Relaxed structures from a DFT study of Os on Ag's site at the coherent twin boundary on (111) in Ag (Fm-3m)

They can include metastable forms and reference structures, such as a clean host or a free molecule. Learned potentials proposed many of the starting structures, and made any amorphous part.

A guest at one site (Ag167Os), relaxed in r2SCAN:
168
Lattice="8.7081 -5.0276 0 0 10.0552 0 0 0 33.2044" pbc="T T T"
Ag 7.257 -2.513 0
Ag 0 0 -0.001
Ag 2.903 -0.001 0
Ag 5.805 0 -0.002
Ag 1.451 2.514 0
Ag 7.256 2.514 0
Ag 2.903 5.028 -0.002
Ag 5.805 5.027 0
Ag 1.452 7.541 0
Ag 5.815 -3.357 2.382
Ag 1.452 -0.838 2.374
Ag 4.355 -0.839 2.367
Ag 7.257 -0.836 2.367
Ag 0 1.676 2.374
Ag 2.893 1.67 2.382
Ag 5.804 1.676 2.367
Ag 1.451 4.191 2.367
Ag 4.353 4.188 2.367
Ag 7.257 4.19 2.374
Ag 0 6.715 2.382
Ag 2.904 6.703 2.367
Ag 2.915 -1.683 4.729
Ag 5.812 -1.678 4.739
Ag 4.349 0.833 4.739
Ag 7.255 0.845 4.739
Ag 2.896 3.35 4.739
Ag 5.793 3.345 4.729
Ag 0 3.366 4.729
Ag 1.453 5.872 4.739
Ag 4.359 5.861 4.739
Ag 7.278 -4.202 4.766
Ag 1.43 0.826 4.766
Ag 0 8.404 4.766
Ag 4.348 -2.51 7.104
Ag 7.277 -2.548 7.104
Os 0 0 7.104
Ag 2.863 0 7.104
Ag 5.805 0 7.104
Ag 1.431 2.48 7.104
Ag 4.36 2.517 7.104
Ag 7.276 2.548 7.104
Ag 0 5.021 7.104
Ag 2.903 5.028 7.104
Ag 5.845 5.027 7.104
Ag 1.432 7.576 7.104
Ag 7.278 -4.202 9.442
Ag 1.43 0.826 9.442
Ag 0 8.404 9.442
Ag 2.915 -1.683 9.479
Ag 5.812 -1.678 9.469
Ag 4.349 0.833 9.469
Ag 7.255 0.845 9.469
Ag 2.896 3.35 9.469
Ag 5.793 3.345 9.479
Ag 0 3.366 9.479
Ag 1.453 5.872 9.469
Ag 4.359 5.861 9.469
Ag 5.815 -3.357 11.827
Ag 1.452 -0.838 11.834
Ag 4.355 -0.839 11.842
Ag 7.257 -0.836 11.842
Ag 0 1.676 11.834
Ag 2.893 1.67 11.827
Ag 5.804 1.676 11.842
Ag 1.451 4.191 11.842
Ag 4.353 4.188 11.842
Ag 7.257 4.19 11.834
Ag 0 6.715 11.827
Ag 2.904 6.703 11.842
Ag 4.357 -2.515 14.212
Ag 7.257 -2.513 14.208
Ag 0 0 14.209
Ag 2.903 -0.001 14.208
Ag 5.805 0 14.211
Ag 1.451 2.514 14.208
Ag 4.351 2.512 14.212
Ag 7.256 2.514 14.208
Ag 0 5.031 14.212
Ag 2.903 5.028 14.211
Ag 5.805 5.027 14.208
Ag 1.452 7.541 14.208
Ag 7.256 -4.189 16.581
Ag 2.902 -1.675 16.582
Ag 5.807 -1.676 16.584
Ag 1.452 0.838 16.581
Ag 4.353 0.836 16.584
Ag 7.256 0.839 16.584
Ag 0 3.351 16.582
Ag 2.901 3.352 16.584
Ag 5.806 3.352 16.582
Ag 1.452 5.867 16.584
Ag 4.355 5.864 16.584
Ag 0 8.379 16.581
Ag 5.806 -3.352 18.956
Ag 1.451 -0.838 18.957
Ag 4.354 -0.84 18.956
Ag 7.258 -0.838 18.956
Ag 0 1.675 18.957
Ag 2.903 1.676 18.956
Ag 5.804 1.677 18.956
Ag 1.45 4.19 18.956
Ag 4.355 4.188 18.956
Ag 7.257 4.19 18.957
Ag 0 6.704 18.956
Ag 2.904 6.705 18.956
Ag 4.354 -2.514 21.331
Ag 7.256 -2.514 21.329
Ag 0 0 21.329
Ag 2.903 0 21.329
Ag 5.805 0 21.327
Ag 1.452 2.514 21.329
Ag 4.354 2.514 21.331
Ag 7.257 2.513 21.329
Ag 0 5.028 21.331
Ag 2.903 5.028 21.327
Ag 5.805 5.028 21.329
Ag 1.451 7.541 21.329
Ag 7.258 -4.19 23.706
Ag 2.902 -1.676 23.706
Ag 5.806 -1.676 23.706
Ag 1.45 0.837 23.706
Ag 4.354 0.838 23.706
Ag 7.256 0.838 23.706
Ag 0 3.351 23.706
Ag 2.902 3.352 23.706
Ag 5.806 3.352 23.706
Ag 1.452 5.866 23.706
Ag 4.354 5.865 23.706
Ag 0 8.381 23.706
Ag 4.354 -2.514 26.081
Ag 7.256 -2.514 26.084
Ag 0 0 26.084
Ag 2.903 0 26.084
Ag 5.805 0 26.086
Ag 1.452 2.514 26.084
Ag 4.354 2.514 26.081
Ag 7.257 2.513 26.084
Ag 0 5.028 26.081
Ag 2.903 5.028 26.086
Ag 5.805 5.028 26.084
Ag 1.451 7.541 26.084
Ag 5.806 -3.352 28.457
Ag 1.451 -0.838 28.456
Ag 4.354 -0.84 28.456
Ag 7.258 -0.838 28.456
Ag 0 1.675 28.456
Ag 2.903 1.676 28.457
Ag 5.804 1.677 28.456
Ag 1.45 4.19 28.456
Ag 4.355 4.188 28.456
Ag 7.257 4.19 28.456
Ag 0 6.704 28.457
Ag 2.904 6.705 28.456
Ag 7.256 -4.189 30.831
Ag 2.902 -1.675 30.83
Ag 5.807 -1.676 30.829
Ag 1.452 0.838 30.831
Ag 4.353 0.836 30.829
Ag 7.256 0.839 30.829
Ag 0 3.351 30.83
Ag 2.901 3.352 30.829
Ag 5.806 3.352 30.83
Ag 1.452 5.867 30.829
Ag 4.355 5.864 30.829
Ag 0 8.379 30.831
Ag 4.357 -2.515 33.2
Ag 4.351 2.512 33.2
Ag 0 5.031 33.2

A guest at one site (Ag167Os, net moment 0.9 μB), relaxed in r2SCAN:
168
Lattice="8.7081 -5.0276 0 0 10.0552 0 0 0 33.2044" pbc="T T T"
Ag 7.266 -2.519 0.011
Ag -0.001 0 0.004
Ag 2.903 0 0.004
Ag 1.451 2.515 0.004
Ag 4.345 2.509 0.011
Ag 1.451 7.552 0.011
Ag 1.451 -0.816 2.393
Ag 4.367 -0.846 2.358
Ag 7.265 -0.839 2.368
Ag 0.019 1.665 2.393
Ag 2.884 1.665 2.393
Ag 5.8 1.67 2.368
Ag 8.705 1.683 2.368
Ag 1.451 4.205 2.358
Ag 4.346 4.188 2.368
Ag 7.243 4.182 2.358
Ag 2.905 6.711 2.368
Ag 5.811 6.697 2.368
Ag 7.293 -4.19 4.729
Ag 5.805 -1.676 4.728
Ag 2.885 -1.644 4.729
Os 1.451 0.838 4.726
Ag 4.318 0.838 4.729
Ag 7.257 0.838 4.729
Ag 0.018 3.321 4.729
Ag 2.884 3.321 4.729
Ag 5.805 3.352 4.728
Ag 1.451 5.866 4.728
Ag 4.354 5.866 4.729
Ag 0.018 8.411 4.729
Ag 4.347 -2.511 7.094
Ag 7.243 -2.506 7.103
Ag 0.021 0.012 7.07
Ag 2.881 0.012 7.07
Ag 5.799 0.005 7.094
Ag 1.451 2.489 7.07
Ag 4.368 2.522 7.103
Ag 7.264 2.517 7.094
Ag -0.001 5.02 7.094
Ag 2.904 5.02 7.094
Ag 5.812 5.032 7.094
Ag 1.451 7.526 7.103
Ag 2.905 -1.67 9.466
Ag 5.806 -1.676 9.467
Ag 1.451 0.838 9.468
Ag 4.35 0.833 9.466
Ag 7.257 0.838 9.465
Ag 0.006 3.351 9.466
Ag 2.897 3.351 9.466
Ag 5.805 3.351 9.467
Ag 8.706 3.357 9.466
Ag 1.451 5.867 9.467
Ag 4.354 5.866 9.465
Ag 7.261 5.861 9.466
Ag 5.804 -3.351 11.837
Ag 1.451 -0.838 11.839
Ag 4.355 -0.838 11.843
Ag 7.256 -0.837 11.837
Ag 0 1.676 11.839
Ag 2.903 1.676 11.839
Ag 5.807 1.676 11.837
Ag 1.451 4.191 11.843
Ag 4.355 4.191 11.837
Ag 7.256 4.189 11.843
Ag -0.001 6.702 11.837
Ag 2.903 6.702 11.837
Ag 7.257 -2.514 14.209
Ag 0 0 14.212
Ag 2.903 0 14.212
Ag 5.805 0.002 14.214
Ag 8.706 -0.001 14.214
Ag 1.451 2.514 14.212
Ag 4.354 2.514 14.209
Ag 7.259 2.513 14.214
Ag 2.904 5.026 14.214
Ag 5.806 5.03 14.214
Ag 1.451 7.542 14.209
Ag 4.352 7.541 14.214
Ag 7.257 -4.189 16.586
Ag 2.902 -1.676 16.586
Ag 5.805 -1.676 16.583
Ag 1.451 0.838 16.584
Ag 4.353 0.839 16.586
Ag 7.257 0.838 16.588
Ag 0 3.351 16.586
Ag 2.903 3.351 16.586
Ag 5.805 3.352 16.583
Ag 1.451 5.866 16.583
Ag 4.354 5.866 16.588
Ag 0.001 8.38 16.586
Ag 5.806 -3.351 18.959
Ag 1.451 -0.837 18.958
Ag 4.355 -0.839 18.959
Ag 7.256 -0.839 18.959
Ag 0.001 1.675 18.958
Ag 2.902 1.675 18.958
Ag 5.805 1.677 18.959
Ag 1.451 4.191 18.959
Ag 4.355 4.189 18.959
Ag 7.256 4.189 18.959
Ag 0.001 6.704 18.959
Ag 2.901 6.704 18.959
Ag 4.354 -2.514 21.332
Ag 7.258 -2.515 21.332
Ag 0 0 21.332
Ag 2.902 0 21.332
Ag 5.805 0 21.332
Ag 1.451 2.513 21.332
Ag 4.353 2.513 21.332
Ag 7.257 2.514 21.332
Ag 0 5.028 21.332
Ag 2.903 5.028 21.332
Ag 5.805 5.028 21.332
Ag 1.451 7.543 21.332
Ag 7.256 -4.19 23.709
Ag 2.903 -1.676 23.709
Ag 5.806 -1.676 23.707
Ag 1.451 0.838 23.71
Ag 4.355 0.838 23.709
Ag 7.257 0.838 23.712
Ag 0 3.352 23.709
Ag 2.903 3.352 23.709
Ag 5.805 3.351 23.707
Ag 1.451 5.866 23.707
Ag 4.354 5.866 23.712
Ag 0 8.379 23.709
Ag 4.355 -2.512 26.086
Ag 7.257 -2.514 26.087
Ag 0 0 26.087
Ag 2.902 0 26.087
Ag 5.805 -0.002 26.086
Ag 1.451 2.514 26.087
Ag 4.354 2.514 26.087
Ag 7.255 2.515 26.086
Ag 0.002 5.028 26.086
Ag 2.901 5.028 26.086
Ag 5.806 5.026 26.086
Ag 1.451 7.542 26.087
Ag 1.451 -0.838 28.461
Ag 4.354 -0.838 28.461
Ag 7.259 -0.838 28.458
Ag 0 1.676 28.461
Ag 2.902 1.676 28.461
Ag 5.805 1.674 28.458
Ag 8.707 1.677 28.458
Ag 1.451 4.189 28.461
Ag 4.352 4.19 28.458
Ag 7.257 4.19 28.461
Ag 2.904 6.705 28.458
Ag 5.806 6.702 28.458
Ag 7.257 -4.19 30.835
Ag 2.903 -1.676 30.835
Ag 5.808 -1.677 30.83
Ag 1.451 0.838 30.835
Ag 4.354 0.838 30.835
Ag 7.257 0.838 30.83
Ag 0 3.352 30.835
Ag 2.902 3.352 30.835
Ag 5.803 3.35 30.83
Ag 1.451 5.869 30.83
Ag 4.354 5.866 30.83
Ag 0 8.379 30.835
Ag 4.357 -2.515 33.199
Ag 5.808 -0.002 33.199
Ag 7.254 2.513 33.199
Ag 0 5.03 33.199
Ag 2.902 5.03 33.199
Ag 5.803 5.026 33.199

A guest at one site (Ag167Os, net moment 0.8 μB), relaxed in r2SCAN:
168
Lattice="8.7081 -5.0276 0 0 10.0552 0 0 0 33.2044" pbc="T T T"
Ag 4.357 -2.506 -0.002
Ag 7.262 -2.52 -0.002
Ag 2.903 0.022 0.024
Ag 1.471 2.503 0.024
Ag 4.335 2.503 0.024
Ag 7.251 2.508 -0.002
Ag 0.008 5.026 -0.002
Ag 5.797 5.026 -0.002
Ag 1.449 7.549 -0.002
Ag 5.805 -3.352 2.359
Ag 1.469 -0.807 2.359
Ag 4.336 -0.807 2.359
Ag 7.257 -0.838 2.359
Ag 0.036 1.676 2.359
Os 2.903 1.676 2.359
Ag 5.769 1.676 2.359
Ag 1.469 4.158 2.359
Ag 4.336 4.158 2.359
Ag 7.257 4.19 2.359
Ag 0 6.703 2.359
Ag 2.903 6.703 2.359
Ag 7.262 -4.184 4.719
Ag 5.798 -1.674 4.719
Ag 8.695 -1.668 4.73
Ag 1.471 0.849 4.694
Ag 4.335 0.849 4.694
Ag 7.251 0.844 4.719
Ag 2.903 3.329 4.694
Ag 5.819 3.359 4.73
Ag 1.449 5.858 4.719
Ag 4.357 5.858 4.719
Ag 0.008 8.381 4.719
Ag 2.903 8.364 4.73
Ag 7.255 -2.512 7.097
Ag 0.009 0.005 7.08
Ag 2.903 0 7.088
Ag 5.796 0.005 7.08
Ag 8.705 0 7.097
Ag 1.451 2.514 7.088
Ag 4.354 2.514 7.088
Ag 7.258 2.516 7.097
Ag 2.903 5.017 7.08
Ag 5.808 5.028 7.097
Ag 1.452 7.539 7.097
Ag 4.353 7.539 7.097
Ag 2.903 -1.676 9.47
Ag 5.807 -1.676 9.468
Ag 1.452 0.838 9.465
Ag 4.354 0.838 9.465
Ag 7.258 0.836 9.468
Ag 0 3.352 9.47
Ag 2.903 3.351 9.465
Ag 5.806 3.352 9.47
Ag 8.706 3.352 9.468
Ag 1.452 5.867 9.468
Ag 4.353 5.867 9.468
Ag 7.256 5.864 9.468
Ag 5.805 -3.352 11.845
Ag 1.451 -0.838 11.839
Ag 4.354 -0.838 11.839
Ag 7.257 -0.838 11.841
Ag 0 1.676 11.839
Ag 2.903 1.676 11.841
Ag 5.806 1.676 11.839
Ag 1.451 4.19 11.839
Ag 4.354 4.19 11.839
Ag 7.257 4.19 11.841
Ag 0 6.703 11.845
Ag 2.903 6.704 11.841
Ag 4.353 -2.513 14.215
Ag 7.258 -2.513 14.215
Ag 0 0 14.213
Ag 2.903 0 14.215
Ag 5.805 0 14.213
Ag 1.451 2.514 14.215
Ag 4.354 2.514 14.215
Ag 7.255 2.514 14.215
Ag 0 5.026 14.215
Ag 2.903 5.027 14.213
Ag 5.805 5.026 14.215
Ag 1.453 7.542 14.215
Ag 7.258 -4.19 16.587
Ag 5.806 -1.675 16.587
Ag 8.707 -1.675 16.589
Ag 1.452 0.839 16.587
Ag 4.353 0.839 16.587
Ag 7.256 0.837 16.587
Ag 2.903 3.351 16.587
Ag 5.807 3.353 16.589
Ag 1.452 5.865 16.587
Ag 4.353 5.865 16.587
Ag 0 8.38 16.587
Ag 2.903 8.378 16.589
Ag 5.805 -3.352 18.961
Ag 1.452 -0.837 18.961
Ag 4.354 -0.837 18.961
Ag 7.257 -0.838 18.961
Ag 0.001 1.676 18.961
Ag 2.903 1.676 18.961
Ag 5.805 1.676 18.961
Ag 1.452 4.189 18.961
Ag 4.354 4.189 18.961
Ag 7.257 4.19 18.961
Ag 0 6.703 18.961
Ag 2.903 6.703 18.961
Ag 4.353 -2.513 21.335
Ag 7.258 -2.513 21.335
Ag 2.903 0.001 21.335
Ag 5.807 -0.001 21.334
Ag 1.452 2.513 21.335
Ag 4.353 2.513 21.335
Ag 7.256 2.514 21.335
Ag 0 5.027 21.335
Ag 2.903 5.029 21.334
Ag 5.805 5.027 21.335
Ag 8.707 5.027 21.334
Ag 1.452 7.542 21.335
Ag 2.903 -1.675 23.713
Ag 5.807 -1.675 23.712
Ag 1.451 0.838 23.712
Ag 4.354 0.838 23.712
Ag 7.256 0.836 23.712
Ag 0.001 3.351 23.713
Ag 2.903 3.352 23.712
Ag 5.805 3.351 23.713
Ag 8.707 3.353 23.712
Ag 1.453 5.866 23.712
Ag 4.352 5.866 23.712
Ag 7.257 5.864 23.712
Ag 4.355 -2.512 26.088
Ag 7.258 -2.515 26.088
Ag 0 0 26.091
Ag 2.903 0 26.091
Ag 5.805 0 26.091
Ag 1.452 2.514 26.091
Ag 4.354 2.514 26.091
Ag 7.256 2.512 26.088
Ag 0.002 5.028 26.088
Ag 2.903 5.027 26.091
Ag 5.804 5.028 26.088
Ag 1.45 7.543 26.088
Ag 5.805 -3.352 28.46
Ag 1.451 -0.838 28.465
Ag 4.354 -0.838 28.465
Ag 7.26 -0.84 28.46
Ag 0 1.675 28.465
Ag 2.903 1.676 28.465
Ag 5.805 1.675 28.465
Ag 1.452 4.19 28.465
Ag 4.354 4.19 28.465
Ag 7.254 4.188 28.46
Ag 0 6.703 28.46
Ag 2.903 6.707 28.46
Ag 2.903 -1.665 30.846
Ag 5.808 -1.677 30.829
Ag 1.451 0.838 30.839
Ag 4.355 0.838 30.839
Ag 7.259 0.836 30.829
Ag 0.009 3.346 30.846
Ag 5.796 3.346 30.846
Ag 2.903 3.352 30.839
Ag 8.705 3.351 30.829
Ag 1.452 5.868 30.829
Ag 4.354 5.868 30.829
Ag 7.255 5.864 30.829
Ag 5.819 -0.008 33.192
Ag 2.903 5.043 33.192
Ag 8.694 5.02 33.192

A guest at one site (Ag167Os, net moment 0.8 μB), relaxed in r2SCAN:
168
Lattice="8.7081 -5.0276 0 0 10.0552 0 0 0 33.2044" pbc="T T T"
Ag 1.432 -0.827 2.323
Ag 4.349 -0.832 2.349
Ag 7.254 -0.846 2.349
Ag 0 1.654 2.323
Ag 5.813 1.677 2.349
Ag 1.454 4.182 2.349
Ag 4.359 4.196 2.349
Ag 7.276 4.201 2.323
Ag 2.895 6.705 2.349
Ag 5.792 -3.344 2.36
Ag 2.916 1.684 2.36
Ag 0 6.688 2.36
Ag 7.256 -4.189 4.712
Ag 2.894 -1.671 4.705
Ag 5.803 -1.675 4.722
Ag 1.452 0.838 4.712
Ag 4.356 0.84 4.722
Ag 7.257 0.835 4.722
Ag 0 3.341 4.705
Ag 2.905 3.353 4.722
Ag 5.815 3.357 4.705
Ag 1.451 5.863 4.722
Ag 4.352 5.867 4.722
Ag 0 8.379 4.712
Ag 4.352 -2.513 7.096
Ag 7.257 -2.513 7.091
Ag 0 0 7.09
Ag 2.903 0 7.091
Ag 5.805 0 7.096
Ag 1.451 2.514 7.091
Ag 4.356 2.515 7.096
Ag 7.256 2.514 7.091
Ag 0 5.026 7.096
Ag 2.903 5.028 7.096
Ag 5.805 5.027 7.091
Ag 1.452 7.541 7.091
Ag 7.256 -4.189 9.468
Ag 2.902 -1.675 9.469
Ag 5.807 -1.676 9.472
Ag 1.452 0.838 9.468
Ag 4.353 0.837 9.472
Ag 7.256 0.84 9.472
Ag 0 3.351 9.469
Ag 2.901 3.351 9.472
Ag 5.806 3.352 9.469
Ag 1.452 5.867 9.472
Ag 4.355 5.864 9.472
Ag 0 8.379 9.468
Ag 5.806 -3.352 11.845
Ag 1.451 -0.838 11.843
Ag 4.353 -0.84 11.844
Ag 7.259 -0.838 11.844
Ag 0 1.675 11.843
Ag 2.902 1.676 11.845
Ag 5.804 1.678 11.844
Ag 1.449 4.19 11.844
Ag 4.355 4.188 11.844
Ag 7.257 4.19 11.843
Ag 0 6.704 11.845
Ag 2.904 6.705 11.844
Ag 4.354 -2.514 14.22
Ag 7.257 -2.513 14.217
Ag 0 0 14.216
Ag 2.903 0 14.217
Ag 5.805 0 14.214
Ag 1.451 2.514 14.217
Ag 4.354 2.514 14.22
Ag 7.256 2.513 14.217
Ag 0 5.028 14.22
Ag 2.903 5.028 14.214
Ag 5.805 5.027 14.217
Ag 1.452 7.541 14.217
Ag 7.257 -4.19 16.59
Ag 2.902 -1.675 16.591
Ag 5.806 -1.676 16.59
Ag 1.451 0.838 16.59
Ag 4.354 0.837 16.59
Ag 7.256 0.838 16.59
Ag 0 3.351 16.591
Ag 2.902 3.352 16.59
Ag 5.806 3.352 16.591
Ag 1.452 5.866 16.59
Ag 4.354 5.865 16.59
Ag 0 8.38 16.59
Ag 5.804 -3.351 18.963
Ag 1.45 -0.837 18.965
Ag 4.353 -0.839 18.964
Ag 7.258 -0.838 18.964
Ag 0 1.674 18.965
Ag 2.904 1.677 18.963
Ag 5.805 1.677 18.964
Ag 1.45 4.19 18.964
Ag 4.355 4.189 18.964
Ag 7.258 4.19 18.965
Ag 0 6.702 18.963
Ag 2.903 6.705 18.964
Ag 4.354 -2.514 21.34
Ag 7.257 -2.515 21.336
Ag 0 0 21.34
Ag 2.902 0 21.336
Ag 5.805 0 21.335
Ag 1.451 2.513 21.336
Ag 4.354 2.514 21.34
Ag 7.257 2.515 21.336
Ag 0 5.028 21.34
Ag 2.903 5.028 21.335
Ag 5.806 5.028 21.336
Ag 1.451 7.542 21.336
Ag 7.257 -4.19 23.717
Ag 2.902 -1.676 23.716
Ag 5.807 -1.676 23.713
Ag 1.451 0.838 23.717
Ag 4.353 0.837 23.713
Ag 7.256 0.839 23.713
Ag 0 3.351 23.716
Ag 2.901 3.352 23.713
Ag 5.806 3.352 23.716
Ag 1.452 5.867 23.713
Ag 4.355 5.864 23.713
Ag 0 8.38 23.717
Ag 4.357 -2.516 26.09
Ag 7.257 -2.514 26.095
Ag 0 0 26.095
Ag 2.903 0 26.095
Ag 5.805 0 26.09
Ag 1.451 2.514 26.095
Ag 4.351 2.512 26.09
Ag 7.256 2.514 26.095
Ag 0 5.031 26.09
Ag 2.903 5.028 26.09
Ag 5.805 5.027 26.095
Ag 1.452 7.542 26.095
Ag 5.815 -3.357 28.475
Ag 1.452 -0.838 28.469
Ag 4.356 -0.84 28.459
Ag 7.257 -0.835 28.459
Ag 0 1.676 28.469
Ag 2.894 1.671 28.475
Ag 5.803 1.675 28.459
Ag 1.451 4.193 28.459
Ag 4.352 4.188 28.459
Ag 7.256 4.189 28.469
Ag 0 6.714 28.475
Ag 2.905 6.702 28.459
Ag 2.916 -1.684 30.821
Ag 5.813 -1.677 30.832
Ag 4.349 0.832 30.832
Ag 7.254 0.846 30.832
Ag 5.792 3.344 30.821
Ag 0 3.367 30.821
Ag 2.895 3.35 30.832
Ag 1.454 5.873 30.832
Ag 4.359 5.859 30.832
Ag 7.276 -4.201 30.859
Ag 1.432 0.827 30.859
Ag 0 8.402 30.859
Ag 4.354 -2.514 33.193
Ag 7.275 -2.545 33.193
Os 0 0 33.193
Ag 2.867 0 33.193
Ag 5.805 0 33.193
Ag 1.433 2.482 33.193
Ag 4.354 2.514 33.193
Ag 7.275 2.545 33.193
Ag 0 5.028 33.193
Ag 2.903 5.028 33.193
Ag 5.842 5.028 33.193
Ag 1.433 7.573 33.193
